Relaxed point defects in Na2MoTe4O12 (C2/c)

Each is one defect in a periodic cell, named by the atoms that it adds and removes. Nearby atoms may have rearranged, and its site needn't be the most stable one. Unless it was free, the lattice is the bulk crystal's, which may come from another functional.

O in place of one Na atom (Mo6Na11O73Te24, charge +3), loosely relaxed in r2SCAN:
114
Lattice="-2.8698 0 10.953 8.679 -8.7125 -0.0543 8.679 8.7125 -0.0543" pbc="T T T"
Te 5.74 -4.649 0.628
O 12.653 -2.277 0.661
Te 14.475 -1.791 0.741
O 3.813 -0.203 0.745
Te 5.44 0.584 0.727
O 12.652 3.444 0.722
O 11.349 -5.647 0.848
O 11.155 0.162 0.853
Te 10.104 -4.16 1.042
Te 1.268 -1.165 0.97
Te 9.931 1.69 0.951
O 2.469 -2.717 1.114
O 8.493 -7.936 1.298
O 8.37 0.797 1.423
O 8.625 -5.176 1.491
O 8.844 -1.919 1.459
O 8.614 3.858 1.542
O 8.494 6.625 1.53
O 6.256 -6.376 1.595
O 6.289 -0.751 1.784
O 6.248 5.312 1.781
O 5.429 1.799 2.244
Na 12.943 1.351 2.361
Na 4.384 4.052 2.427
Mo 7.817 -6.868 2.51
O 10.652 2.083 2.645
O 5.318 -3.799 2.677
O 10.835 -3.785 2.726
Na 4.196 -1.67 2.65
Mo 8.09 -0.936 2.677
O 13.809 -0.904 2.677
Na 11.573 -1.569 2.789
O 1.833 -0.454 2.807
O 2.081 0.994 2.773
Mo 7.918 4.87 2.771
Na 11.574 4.262 2.965
O 1.059 1.7 3.49
O 9.686 -0.449 3.618
O 7.171 -7.955 3.685
O 7.456 -2.114 3.764
O 7.129 3.74 3.822
O 9.515 5.154 3.78
O 7.519 -5.307 3.887
O 7.411 0.647 3.982
O 7.388 6.537 4.015
Te 5.793 1.476 4.201
Te 6.034 -4.282 4.341
O 4.732 -5.729 4.405
Te 14.528 -1.26 4.38
O 4.747 -0.115 4.404
O 3.509 3.114 4.526
O 3.159 -2.543 4.609
O 11.93 0.634 4.615
Te 10.125 1.205 4.647
O 4.734 5.841 4.56
Te 10.464 -4.976 4.677
Te 1.423 -1.965 4.962
O 11.257 -3.602 5.939
Te 13.017 1.912 6.032
Te 4.379 -1.083 6.206
O 11.293 2.638 6.175
Te 4.498 4.766 6.222
O 2.556 -0.585 6.282
O 9.792 0.146 6.336
Te 8.705 -1.472 6.407
O 1.367 2.666 6.453
O 9.802 5.702 6.538
Te 0.063 1.234 6.621
Te 8.529 4.141 6.578
O 7.22 -6.51 6.94
O 7.094 -0.68 6.87
O 7.109 2.134 6.858
O 7.014 5.144 6.924
O 7.509 -3.816 7.01
O 5.03 -5.12 7.142
O 4.837 0.539 7.144
O 7.156 7.872 7.093
O 4.771 6.377 7.243
Na 2.896 -4.24 7.927
Mo 6.608 -4.816 8.094
Na 10.068 -4.116 8.059
O 9.428 -1.878 8.078
Mo 6.543 1.014 8.085
O 12.485 1.024 8.06
Na 3.029 1.594 8.129
O 3.805 -1.999 8.216
Na 11.677 -1.205 8.196
O 3.654 3.9 8.187
Mo 6.468 6.783 8.248
Na 10.172 1.638 8.342
O 9.15 3.8 8.306
O 0.68 0.907 8.383
Na 1.489 -1.375 8.551
O 8.143 0.725 9.03
O 8.368 -5.25 9.132
O 5.974 -3.632 9.24
O 5.721 2.053 9.195
O 8.102 6.459 9.215
O 6.039 -6.407 9.439
O 6.05 -0.68 9.4
O 5.676 7.851 9.368
O 5.931 5.095 9.45
Te 13.098 1.446 9.773
O 3.259 -5.687 9.857
Te 4.647 -1.736 9.869
Te 4.345 4.257 9.904
O 3.248 5.846 10.025
Te 8.765 -0.901 10.143
O 10.483 -0.192 10.063
O 3.407 -0.03 10.08
O 1.734 -3.256 10.232
Te -0.094 1.906 10.244
Te 8.623 4.85 10.305
O 1.893 2.078 10.557

O in place of one Na atom (Mo6Na11O73Te24, charge -1), loosely relaxed in r2SCAN:
114
Lattice="-2.8698 0 10.953 8.679 -8.7125 -0.0543 8.679 8.7125 -0.0543" pbc="T T T"
Te 5.962 1.036 0.41
O 4.136 0.519 0.529
Te 5.728 -4.795 0.685
O 12.656 -2.37 0.721
Te 14.465 -1.849 0.7
O 11.376 -5.639 0.84
O 12.658 3.271 0.756
O 11.282 0.127 0.929
O 11.138 5.802 0.881
Te 10.088 -4.19 0.965
Te 10.101 1.679 1.008
Te 1.321 -1.314 1.102
O 8.569 -5.16 1.359
O 8.563 0.746 1.415
O 8.666 -2.017 1.505
O 8.435 6.504 1.455
O 8.643 -7.914 1.571
O 6.341 -0.483 1.622
O 8.556 3.749 1.629
O 6.321 -6.402 1.722
O 6.211 5.281 1.803
O 5.692 2.355 1.965
Na 4.327 -1.233 2.519
Na 13.017 1.387 2.506
O 5.144 -3.754 2.648
Mo 7.958 -0.91 2.635
O 13.882 -0.827 2.629
Na 4.262 4.081 2.567
Mo 7.967 -6.765 2.683
O 10.691 -3.806 2.707
O 10.722 2.085 2.725
O 2.013 -1.049 2.814
Na 11.537 4.338 2.824
Mo 7.86 4.846 2.777
Na 11.573 -1.563 2.874
O 4.791 1.847 2.992
O 9.573 -0.57 3.642
O 9.594 -6.367 3.655
O 9.519 5.188 3.717
O 7.183 -1.969 3.77
O 7.228 -7.788 3.88
O 7.403 -5.015 3.88
O 7.351 0.796 3.903
O 7.08 3.814 3.93
O 7.351 6.559 4.01
Te 5.837 -4.155 4.343
O 13.257 -2.736 4.431
Te 14.489 -1.225 4.362
O 4.704 -5.745 4.471
O 11.905 0.397 4.549
O 4.774 -0.176 4.565
Te 5.803 1.437 4.629
Te 10.07 -4.784 4.664
O 3.194 -2.564 4.724
Te 10.156 1.03 4.698
Te 1.433 -1.896 4.776
O 3.213 3.479 4.788
Te 13.064 1.893 6.132
Te 4.33 -1.239 6.237
O 11.258 2.431 6.17
Te 4.263 4.848 6.169
O 11.209 -3.205 6.314
O 2.576 -0.564 6.296
O 9.77 -5.873 6.37
O 9.832 -0.075 6.397
O 9.762 5.709 6.419
Te 8.642 -1.632 6.462
Te -0.071 1.261 6.515
Te 8.565 4.175 6.47
O 7.095 -0.697 6.832
O 7.055 -6.537 6.886
O 7.039 5.097 6.935
O 7.192 -3.767 6.966
O 7.242 7.865 7.032
O 7.11 2.019 7.055
O 4.856 -5.239 7.21
O 4.845 0.454 7.199
O 4.866 6.466 7.249
Na 2.898 1.554 7.908
Na 2.835 -4.379 7.993
Na 11.548 -1.336 7.995
O 3.752 -2.276 8.123
O 12.453 0.879 8.091
Mo 6.566 -4.86 8.166
O 9.233 -2.029 8.195
O 0.607 0.842 8.206
Mo 6.451 0.888 8.212
O 9.228 3.723 8.167
O 3.763 3.804 8.159
Mo 6.499 6.784 8.174
Na 10.136 -4.254 8.299
Na 10.11 1.51 8.333
Na 1.472 -1.377 8.397
O 8.169 -5.221 9.065
O 8.107 0.586 9.146
O 8.179 6.359 9.117
O 5.823 -3.785 9.327
O 5.956 -6.524 9.421
O 5.942 -0.853 9.356
O 5.681 1.93 9.367
O 5.853 7.858 9.38
O 5.953 5.101 9.458
Te 4.415 -1.802 9.817
O 3.201 -0.299 9.758
Te 13.092 1.292 9.81
O 11.879 2.83 9.876
Te 4.389 4.21 9.877
O 10.453 -0.375 10.023
O 1.846 2.544 9.954
O 3.225 5.769 9.989
Te 8.628 4.759 10.144
O 1.751 -3.412 10.165
Te 8.707 -1.011 10.197
Te 0.127 1.864 10.26

O in place of one Na atom (Mo6Na11O73Te24, charge -3), loosely relaxed in r2SCAN:
114
Lattice="-2.8698 0 10.953 8.679 -8.7125 -0.0543 8.679 8.7125 -0.0543" pbc="T T T"
Te 5.683 -4.778 0.672
O 12.637 -2.327 0.672
Te 14.46 -1.866 0.698
O 4.185 0.68 0.696
Te 6.052 1.096 0.667
O 11.228 -5.655 0.822
O 12.633 3.253 0.781
Te 10.009 -4.075 0.947
O 11.34 0.21 0.889
O 11.068 5.782 0.858
Te 10.07 1.689 0.959
Te 1.289 -1.314 1.051
O 8.578 0.672 1.295
O 8.487 -5.018 1.406
O 8.385 6.53 1.389
O 8.685 -7.806 1.489
O 8.924 -1.999 1.466
O 6.391 -0.611 1.626
O 8.504 3.753 1.622
O 6.313 -6.398 1.712
O 6.167 5.273 1.808
O 6.016 2.032 2.408
Na 12.962 1.413 2.467
Mo 7.964 -6.726 2.64
O 5.161 -3.772 2.601
Na 4.181 -0.95 2.632
O 13.863 -0.766 2.62
Na 3.98 3.324 2.614
O 10.708 -3.824 2.68
Mo 8.002 -1.007 2.672
O 10.645 2.066 2.705
Na 11.666 -1.677 2.8
O 1.927 -1.019 2.77
Na 11.526 4.346 2.817
Mo 7.852 4.881 2.776
O 9.584 -6.276 3.627
O 7.396 -2.294 3.648
O 9.773 -0.668 3.58
O 3.925 1.226 3.641
O 9.513 5.234 3.671
O 7.289 -7.831 3.805
O 7.558 0.441 3.853
O 7.334 -5.103 3.962
O 7.139 3.91 3.997
O 7.341 6.629 3.967
Te 5.662 1.309 4.242
Te 5.807 -4.125 4.324
Te 14.504 -1.137 4.345
O 4.607 -5.674 4.444
O 13.23 -2.616 4.449
Te 9.986 -4.667 4.607
O 3.214 -2.621 4.602
O 5.314 -0.64 4.644
O 11.913 0.522 4.609
Te 10.079 0.945 4.611
Te 1.511 -1.871 4.763
O 3.146 3.665 4.797
Te 12.966 1.95 6.1
Te 4.212 4.926 6.116
O 2.683 -0.612 6.168
O 9.707 -5.733 6.322
Te 4.456 -1.298 6.252
O 11.209 2.546 6.256
O 11.199 -3.077 6.356
O 9.796 -0.098 6.363
Te 8.59 4.2 6.444
O 9.803 5.719 6.409
Te 8.637 -1.669 6.492
Te -0.028 1.339 6.489
O 7.068 -6.557 6.931
O 7.064 5.131 6.903
O 7.205 -3.756 6.964
O 7.103 -0.762 6.951
O 7.145 2.016 7.012
O 7.3 7.886 7.025
O 4.866 -5.19 7.2
O 4.858 0.406 7.17
O 4.896 6.53 7.242
Na 2.848 -4.335 8.027
Na 11.547 -1.332 8.006
O 0.738 0.899 8.126
O 12.442 0.862 8.076
Na 3.013 1.522 8.078
O 3.752 3.83 8.144
Mo 6.514 6.812 8.142
Mo 6.546 -4.848 8.16
O 9.264 -2.047 8.213
Mo 6.465 0.904 8.153
O 9.211 3.759 8.166
Na 10.132 -4.269 8.286
O 3.692 -2.219 8.259
Na 10.109 1.54 8.259
Na 1.491 -1.338 8.357
O 8.146 -5.214 9.073
O 8.115 0.649 9.127
O 8.201 6.367 9.108
O 5.835 -3.775 9.335
O 5.654 1.962 9.281
O 5.917 -6.502 9.44
O 5.949 -0.802 9.38
O 5.96 5.115 9.424
O 5.896 7.88 9.373
Te 13.055 1.295 9.793
Te 4.407 -1.692 9.903
O 3.23 -0.183 9.872
O 11.829 2.816 9.858
Te 4.396 4.211 9.855
O 10.465 -0.334 9.978
O 1.839 2.71 10.011
O 3.248 5.788 9.984
Te 8.584 4.751 10.109
O 1.715 -3.433 10.196
Te 8.718 -0.953 10.18
Te 0.176 1.939 10.288

O in place of one Na atom (Mo6Na11O73Te24, charge +2, atomic moments summing to 0.8 μB), loosely relaxed in r2SCAN:
114
Lattice="-2.8698 0 10.953 8.679 -8.7125 -0.0543 8.679 8.7125 -0.0543" pbc="T T T"
Te 5.741 -4.653 0.614
O 12.645 -2.325 0.665
Te 14.457 -1.811 0.727
O 3.955 0.1 0.71
Te 5.657 0.788 0.704
O 12.644 3.463 0.71
O 11.377 -5.647 0.833
O 11.185 0.146 0.882
Te 10.118 -4.183 1.031
Te 1.262 -1.106 0.954
Te 9.97 1.681 0.962
O 2.501 -2.627 1.082
O 8.508 -7.929 1.307
O 8.41 0.784 1.415
O 8.627 -5.19 1.46
O 8.831 -1.959 1.525
O 8.618 3.863 1.541
O 8.505 6.645 1.487
O 6.252 -6.38 1.588
O 6.322 -0.72 1.768
O 6.256 5.297 1.778
Na 12.947 1.345 2.42
Na 4.37 4.023 2.445
Mo 7.816 -6.857 2.51
O 5.325 1.855 2.458
Na 4.233 -1.531 2.594
O 5.321 -3.787 2.671
O 10.828 -3.823 2.734
Mo 8.031 -0.958 2.698
O 13.79 -0.913 2.673
O 10.665 2.084 2.66
Na 11.541 -1.584 2.796
O 1.871 -0.422 2.799
O 2.119 1.038 2.769
Mo 7.928 4.881 2.772
Na 11.596 4.288 2.96
O 1.063 1.734 3.501
O 9.67 -0.479 3.638
O 7.161 -7.95 3.676
O 9.539 5.197 3.742
O 7.414 -2.119 3.822
O 7.526 -5.288 3.86
O 7.174 3.764 3.854
O 7.41 0.65 3.983
O 7.387 6.56 3.985
Te 6.022 -4.285 4.335
Te 5.798 1.499 4.29
O 4.732 -5.741 4.403
Te 14.51 -1.272 4.371
O 4.742 -0.101 4.456
O 3.187 -2.533 4.594
O 11.917 0.599 4.632
O 3.465 3.135 4.579
O 4.719 5.833 4.552
Te 10.421 -4.954 4.703
Te 10.111 1.153 4.65
Te 1.454 -1.952 4.96
O 11.24 -3.594 5.973
Te 13.012 1.926 6.064
Te 4.404 -1.103 6.206
O 11.292 2.644 6.196
Te 4.476 4.74 6.214
O 2.575 -0.609 6.287
Te 8.683 -1.513 6.437
O 9.779 0.1 6.358
O 1.348 2.653 6.437
O 9.816 5.689 6.514
Te 0.028 1.209 6.577
Te 8.536 4.137 6.581
O 7.195 -6.518 6.866
O 7.089 -0.689 6.891
O 7.132 2.127 6.946
O 7.028 5.148 6.919
O 7.467 -3.803 6.982
O 5.012 -5.139 7.138
O 7.131 7.876 7.073
O 4.846 0.52 7.175
O 4.763 6.371 7.242
Na 2.917 -4.249 7.912
Mo 6.626 -4.835 8.098
Na 10.086 -4.168 8.126
O 9.392 -1.921 8.119
Mo 6.525 0.991 8.137
O 12.443 0.988 8.058
Na 2.983 1.569 8.089
O 3.838 -2.072 8.192
Na 11.644 -1.225 8.164
O 3.683 3.878 8.176
Mo 6.457 6.778 8.231
O 0.647 0.842 8.313
Na 10.137 1.612 8.324
O 9.158 3.811 8.316
Na 1.526 -1.343 8.591
O 8.325 -5.276 9.084
O 8.14 0.696 9.078
O 8.107 6.474 9.189
O 5.995 -3.697 9.261
O 5.701 2.024 9.259
O 5.999 -6.456 9.387
O 6.042 -0.698 9.414
O 5.936 5.09 9.446
O 5.693 7.843 9.375
Te 13.078 1.427 9.763
O 3.23 -5.701 9.853
Te 4.576 -1.693 9.871
Te 4.356 4.244 9.9
O 3.328 -0.137 9.969
O 3.248 5.832 10.011
O 10.474 -0.246 10.068
O 1.742 -3.251 10.225
Te 8.746 -0.933 10.162
Te 0.002 1.88 10.236
O 1.902 2.254 10.319
Te 8.623 4.882 10.295

O in place of one Na atom (Mo6Na11O73Te24, charge -2, atomic moments summing to 0.9 μB), loosely relaxed in r2SCAN:
114
Lattice="-2.8698 0 10.953 8.679 -8.7125 -0.0543 8.679 8.7125 -0.0543" pbc="T T T"
O 4.142 0.558 0.52
Te 5.97 1.077 0.561
Te 5.704 -4.781 0.682
O 12.648 -2.37 0.71
Te 14.46 -1.874 0.707
O 11.32 -5.624 0.823
O 12.646 3.261 0.774
Te 10.051 -4.144 0.948
O 11.286 0.16 0.908
O 11.118 5.814 0.877
Te 10.066 1.685 0.986
Te 1.316 -1.293 1.1
O 8.533 -5.104 1.37
O 8.545 0.72 1.355
O 8.424 6.522 1.429
O 8.752 -1.979 1.484
O 8.648 -7.875 1.551
O 6.336 -0.56 1.614
O 8.547 3.752 1.615
O 6.312 -6.394 1.723
O 6.196 5.263 1.813
O 5.79 2.193 2.309
Na 12.984 1.393 2.473
Na 4.195 3.861 2.496
O 5.142 -3.752 2.631
Na 4.274 -1.213 2.576
O 13.868 -0.802 2.629
Mo 7.956 -6.745 2.673
O 10.689 -3.795 2.686
Mo 7.952 -0.95 2.666
O 10.67 2.068 2.721
Na 11.591 -1.587 2.842
O 1.986 -1.032 2.814
Na 11.535 4.328 2.837
Mo 7.89 4.871 2.775
O 4.037 1.204 3.128
O 9.587 -6.325 3.64
O 9.612 -0.591 3.641
O 7.26 -2.132 3.722
O 9.538 5.215 3.695
O 7.344 0.618 3.835
O 7.245 -7.791 3.868
O 7.373 -5.038 3.908
O 7.164 3.879 3.976
O 7.357 6.606 3.978
Te 5.644 1.425 4.182
Te 5.82 -4.133 4.338
O 13.259 -2.695 4.437
Te 14.502 -1.188 4.354
O 4.661 -5.716 4.456
Te 10.059 -4.739 4.633
O 5.025 -0.412 4.641
O 11.893 0.453 4.567
O 3.22 -2.624 4.683
Te 10.115 1.017 4.671
Te 1.503 -1.893 4.799
O 3.21 3.548 4.753
Te 13.026 1.919 6.109
Te 4.265 4.866 6.139
O 11.234 2.474 6.197
O 9.774 -5.824 6.343
O 11.221 -3.173 6.319
Te 4.43 -1.25 6.281
O 2.647 -0.6 6.252
O 9.814 -0.068 6.39
O 9.8 5.695 6.433
Te 8.646 -1.638 6.475
Te -0.039 1.293 6.504
Te 8.581 4.177 6.47
O 7.076 -6.539 6.896
O 7.101 -0.734 6.901
O 7.06 5.118 6.918
O 7.191 -3.754 6.953
O 7.122 2.031 7.018
O 7.274 7.882 7.037
O 4.858 -5.218 7.199
O 4.846 0.421 7.247
O 4.885 6.485 7.24
Na 2.844 -4.331 8.016
Na 11.563 -1.34 8.009
Na 2.956 1.542 7.994
O 12.453 0.877 8.09
Mo 6.559 -4.846 8.155
O 3.733 -2.224 8.238
O 9.266 -2.035 8.196
O 0.675 0.883 8.183
Mo 6.473 0.914 8.171
O 9.215 3.734 8.184
O 3.771 3.808 8.153
Mo 6.51 6.797 8.161
Na 10.154 -4.249 8.294
Na 10.128 1.53 8.313
Na 1.507 -1.349 8.412
O 8.17 -5.203 9.047
O 8.134 0.619 9.12
O 8.193 6.367 9.112
O 5.837 -3.779 9.329
O 5.71 1.964 9.337
O 5.943 -6.507 9.42
O 5.987 -0.819 9.398
O 5.963 5.108 9.443
O 5.87 7.865 9.376
O 3.276 -0.177 9.833
Te 13.083 1.299 9.807
Te 4.441 -1.711 9.893
O 11.862 2.828 9.873
Te 4.404 4.201 9.869
O 10.462 -0.355 10.015
O 1.841 2.641 10.003
O 3.239 5.764 9.99
Te 8.606 4.767 10.14
O 1.735 -3.418 10.19
Te 8.711 -0.975 10.18
Te 0.142 1.906 10.251

O in place of one Te atom (Mo6Na12O73Te23, charge +2), loosely relaxed in r2SCAN:
114
Lattice="-2.8698 0 10.953 8.679 -8.7125 -0.0543 8.679 8.7125 -0.0543" pbc="T T T"
Te 5.704 -4.805 0.657
O 12.689 -2.48 0.734
Te 14.466 -1.876 0.692
O 12.612 3.323 0.708
O 11.187 -5.795 0.792
O 4.078 0.559 0.792
Te 5.913 1.035 0.807
Te 10.002 -4.194 0.878
O 11.312 0.05 0.922
O 2.541 -2.796 0.978
Te 1.347 -1.248 1.055
Te 10.2 1.632 1.075
O 8.463 -5.052 1.301
O 8.569 -7.856 1.357
O 8.49 6.555 1.45
O 8.625 0.758 1.525
O 8.912 -1.985 1.553
O 8.747 3.795 1.573
O 6.251 -6.424 1.678
O 6.329 5.216 1.744
O 6.43 -0.578 1.776
Mo 7.894 -6.841 2.608
Na 4.369 -1.572 2.554
Na 4.459 4.192 2.62
O 10.711 -3.895 2.656
O 5.178 -3.807 2.673
Na 11.616 -1.645 2.698
Mo 8.16 -0.924 2.721
O 13.841 -0.905 2.699
Na 13.13 1.335 2.666
O 5.325 1.929 2.722
Mo 7.984 4.856 2.72
O 2.03 -0.847 2.759
O 10.877 1.963 2.805
Na 11.561 4.286 2.842
Na 2.983 1.267 2.957
O 9.603 -6.434 3.44
O 7.255 -7.969 3.718
O 9.823 -0.57 3.726
O 9.625 5.259 3.672
O 7.37 -5.164 3.84
O 7.433 -2.063 3.801
O 7.265 3.744 3.845
O 7.533 0.66 4.04
O 7.412 6.495 3.991
Te 10.181 -4.839 4.386
Te 5.902 -4.185 4.361
Te 14.552 -1.303 4.397
O 4.776 -0.031 4.477
Te 5.95 1.526 4.458
O 3.205 3.166 4.49
O 4.683 5.848 4.503
O 4.587 -5.66 4.564
O 3.223 -2.433 4.684
Te 1.439 -1.827 4.752
Te 10.188 1.092 4.811
O 12.132 0.71 5.049
O 11.209 -3.472 6.109
Te 4.356 -1.094 6.182
O 2.59 -0.442 6.244
O 11.051 2.652 6.238
Te 4.351 4.788 6.224
Te 12.89 2.178 6.253
O 9.864 -0.051 6.443
O 9.752 5.79 6.393
Te 8.677 -1.624 6.462
Te 8.561 4.234 6.47
O 6.025 -6.828 6.637
O 1.282 2.51 6.647
O 7.294 -4.222 6.771
O 0.447 1.495 6.815
O 7.114 -0.77 6.911
O 6.993 5.103 6.918
O 7.281 1.993 7.008
O 7.247 7.795 6.998
O 4.914 0.546 7.186
O 4.802 6.394 7.213
O 4.565 -4.93 7.326
O 0.713 0.8 7.879
O 12.418 1.043 7.889
Mo 6.434 -5.019 8.042
Na 11.58 -1.304 8.005
Na 2.704 -4.073 8.121
Na 3.103 1.575 8.138
O 9.288 -2.076 8.169
O 3.711 -1.963 8.186
Na 1.397 -1.408 8.219
Mo 6.531 0.942 8.176
O 3.8 3.859 8.183
O 9.177 3.864 8.203
Mo 6.5 6.808 8.158
Na 10.17 -4.245 8.334
Na 10.045 1.674 8.375
O 8.178 -5.47 8.892
O 6.001 -3.751 9.117
O 8.182 0.577 9.141
O 8.148 6.457 9.141
O 5.715 7.947 9.24
O 5.811 2.044 9.3
O 5.94 -6.515 9.448
O 5.978 -0.715 9.437
O 5.974 5.166 9.494
Te 13.054 1.273 9.703
O 11.854 2.812 9.845
Te 4.42 -1.596 9.878
Te 4.439 4.24 9.913
O 10.504 -0.442 10.04
O 3.283 -0.038 10.021
O 1.848 2.57 10.038
O 3.255 5.786 9.991
O 1.743 -3.338 10.161
Te 8.729 -1.024 10.152
Te 0.14 1.896 10.21
Te 8.62 4.833 10.172

O in place of one Te atom (Mo6Na12O73Te23, charge +4), loosely relaxed in r2SCAN:
114
Lattice="-2.8698 0 10.953 8.679 -8.7125 -0.0543 8.679 8.7125 -0.0543" pbc="T T T"
Te 5.853 -4.794 0.729
Te 14.402 -1.833 0.689
Te 5.781 1.014 0.677
O 11.209 0.04 0.846
O 3.94 0.586 0.832
O 12.749 3.313 0.754
O 12.686 -2.439 1.04
Te 10.049 1.58 0.961
O 11.37 -5.549 1.088
O 2.653 -2.842 1.1
Te 10.069 -3.976 1.16
Te 1.42 -1.352 1.155
O 8.602 -5.032 1.336
O 8.498 0.655 1.372
O 8.554 6.423 1.375
O 8.704 -2.141 1.506
O 8.527 3.559 1.525
O 8.891 -7.748 1.556
O 6.307 -0.608 1.636
O 6.459 -6.412 1.759
O 6.386 5.295 1.808
Na 4.526 4.13 2.413
Na 13.112 1.299 2.474
Na 4.495 -1.729 2.571
Mo 7.991 -0.979 2.624
O 5.392 1.947 2.611
Mo 8.001 4.766 2.616
Mo 8.115 -6.696 2.708
O 5.283 -3.914 2.708
O 10.739 1.94 2.671
O 14.309 -0.764 2.828
Na 11.736 4.06 2.874
O 10.589 -3.671 3.05
O 1.862 -0.992 3.032
Na 2.986 1.211 2.965
Na 11.899 -1.592 3.312
O 9.832 -6.227 3.541
O 9.751 5.048 3.472
O 9.649 -0.615 3.578
O 7.202 -2.03 3.745
O 7.545 -7.827 3.897
O 7.57 -5.051 3.902
O 7.454 0.627 3.941
O 7.295 3.903 3.943
O 8.127 6.804 4.138
Te 5.963 -4.304 4.415
O 4.655 -0.035 4.374
Te 5.882 1.511 4.363
O 3.631 3.061 4.417
O 4.815 -5.901 4.487
Te 15.107 -0.998 4.485
Te 10.672 -4.869 4.609
O 3.295 -2.736 4.593
Te 1.524 -2.154 4.605
Te 10.071 1.009 4.615
O 5.384 6.018 4.628
O 11.888 0.454 4.687
O 11.596 -3.292 5.459
O 2.267 -0.689 5.765
Te 4.248 -1.107 6.072
Te 12.946 1.801 6.123
Te 4.748 4.94 6.141
O 9.826 -5.242 6.165
O 11.226 2.51 6.194
O 9.656 5.722 6.213
O 9.644 -0.04 6.312
Te 8.484 -1.604 6.401
Te 8.492 4.073 6.492
O 8.328 -7.234 6.638
O 7.207 -6.621 6.715
O 6.888 -0.737 6.797
O 7.005 5.076 6.95
O 7.077 2.015 7.036
O 7.169 -3.86 7.148
O 4.603 0.548 7.067
O 4.904 -5.302 7.208
O 7.292 7.766 7.224
O 4.836 6.463 7.287
O 0.284 1.278 7.817
Na 2.747 1.789 7.885
Na 2.873 -4.322 7.997
O 3.456 -1.938 7.981
Na 1.124 -1.294 8.025
O 3.631 4.004 8.047
O 9.177 -1.967 8.108
Na 11.501 -1.358 8.071
O 12.346 0.836 8.119
Mo 6.3 0.879 8.124
O 9.235 3.836 8.186
Na 9.875 -4.226 8.284
Na 10.024 1.508 8.27
Mo 6.344 -4.792 8.359
Mo 6.497 6.766 8.376
O 7.986 0.524 9.094
O 5.536 1.953 9.23
O 5.939 -6.585 9.319
O 5.731 -0.768 9.281
O 8.146 6.372 9.294
O 7.963 -5.057 9.395
O 5.54 -3.666 9.384
O 5.875 5.07 9.452
O 5.785 7.875 9.498
Te 4.131 -1.6 9.726
Te 13.057 1.267 9.804
Te 4.261 4.218 9.795
O 3.003 -0.033 9.861
O 3.257 -5.868 9.958
O 11.797 -2.922 9.963
O 1.66 2.535 9.977
Te 8.586 -1.032 10.121
O 10.383 -0.512 10.086
O 1.838 -3.368 10.179
Te 8.762 4.743 10.268
Te -0.066 2.066 10.476

O in place of one Te atom (Mo6Na12O73Te23, charge -2), loosely relaxed in r2SCAN:
114
Lattice="-2.8698 0 10.953 8.679 -8.7125 -0.0543 8.679 8.7125 -0.0543" pbc="T T T"
Te 14.515 -1.881 0.615
Te 5.791 -4.764 0.667
O 12.719 -2.434 0.663
Te 5.655 0.924 0.725
O 12.695 3.352 0.722
Te 10.104 -4.161 0.916
O 11.369 0.067 0.885
O 11.24 5.837 0.907
Te 1.439 -1.265 1.042
O 4.061 0.079 1.039
Te 10.124 1.574 0.968
O 2.754 2.99 1.124
O 8.597 -5.115 1.383
O 8.63 0.588 1.397
O 8.553 6.539 1.401
O 8.734 -7.856 1.547
O 8.837 -2.201 1.465
O 8.692 3.775 1.501
O 6.349 -6.385 1.686
O 6.476 -0.808 1.684
O 6.33 5.241 1.702
Na 13.067 1.331 2.536
Na 4.407 4.184 2.541
O 5.223 -3.795 2.636
O 10.796 -3.798 2.625
Na 4.395 -1.6 2.571
Mo 8.045 -1.12 2.62
O 13.908 -0.92 2.611
Mo 7.989 -6.757 2.664
O 10.774 2.02 2.66
Mo 8.007 4.857 2.673
Na 11.622 -1.568 2.777
O 2.044 -0.918 2.782
Na 2.912 1.276 2.816
O 5.201 1.99 2.756
Na 11.597 4.223 2.826
O 9.643 -6.375 3.643
O 9.663 -0.709 3.626
O 9.629 5.207 3.638
O 7.234 -7.84 3.787
O 7.388 -2.206 3.821
O 7.257 3.778 3.804
O 7.426 -5.099 3.93
O 7.444 0.581 3.872
O 7.424 6.526 3.942
Te 14.548 -1.304 4.33
O 4.703 -5.762 4.415
Te 5.868 -4.192 4.36
Te 5.929 1.487 4.399
O 4.748 -0.059 4.46
O 11.956 0.295 4.522
O 4.714 5.821 4.462
Te 10.131 -4.728 4.623
O 3.246 -2.525 4.65
Te 10.202 0.904 4.678
O 3.243 3.4 4.674
Te 1.488 -1.876 4.753
O 2.586 -0.456 6.143
Te 13.073 1.963 6.15
O 11.223 2.348 6.097
Te 4.318 4.766 6.149
O 11.248 -3.295 6.191
Te 4.359 -1.083 6.194
O 9.771 -5.707 6.344
O 9.841 -0.154 6.373
O 9.831 5.725 6.39
Te 8.571 -1.688 6.452
Te 8.642 4.175 6.451
Te -0.11 1.454 6.555
O 7.094 -0.641 6.825
O 6.945 -3.451 6.927
O 7.097 5.094 6.869
O 7.061 -6.253 6.95
O 7.222 2.07 7.046
O 7.2 7.849 7.036
O 4.733 -5.129 7.116
O 4.86 0.575 7.163
O 4.862 6.376 7.197
Na 11.568 -1.322 7.9
Na 2.893 1.487 8.024
Na 2.893 -4.177 8.061
O 3.638 -1.94 8.123
O 12.472 0.916 8.09
O 0.661 0.976 8.139
Mo 6.516 -4.605 8.216
O 9.243 -2.053 8.166
Mo 6.506 0.95 8.166
O 3.665 3.713 8.208
O 9.293 3.761 8.161
Mo 6.5 6.742 8.168
Na 10.096 -4.29 8.328
Na 10.151 1.526 8.27
Na 1.361 -1.181 8.464
O 8.003 -4.625 9.077
O 8.149 0.577 9.12
O 8.158 6.362 9.132
O 5.475 -3.656 9.316
O 5.923 -0.743 9.347
O 5.746 2.014 9.312
O 5.943 -6.359 9.371
O 5.953 5.006 9.372
O 5.786 7.787 9.351
Te 4.371 -1.628 9.83
Te 13.148 1.376 9.783
O 3.155 -0.045 9.901
O 11.849 2.841 9.872
Te 4.401 4.141 9.875
O 3.271 5.743 9.939
O 10.5 -0.439 9.969
O 1.79 -3.348 10.134
Te 8.743 -1.051 10.135
Te 8.693 4.764 10.166
O 1.689 2.546 10.69
O 0.297 2.373 10.793
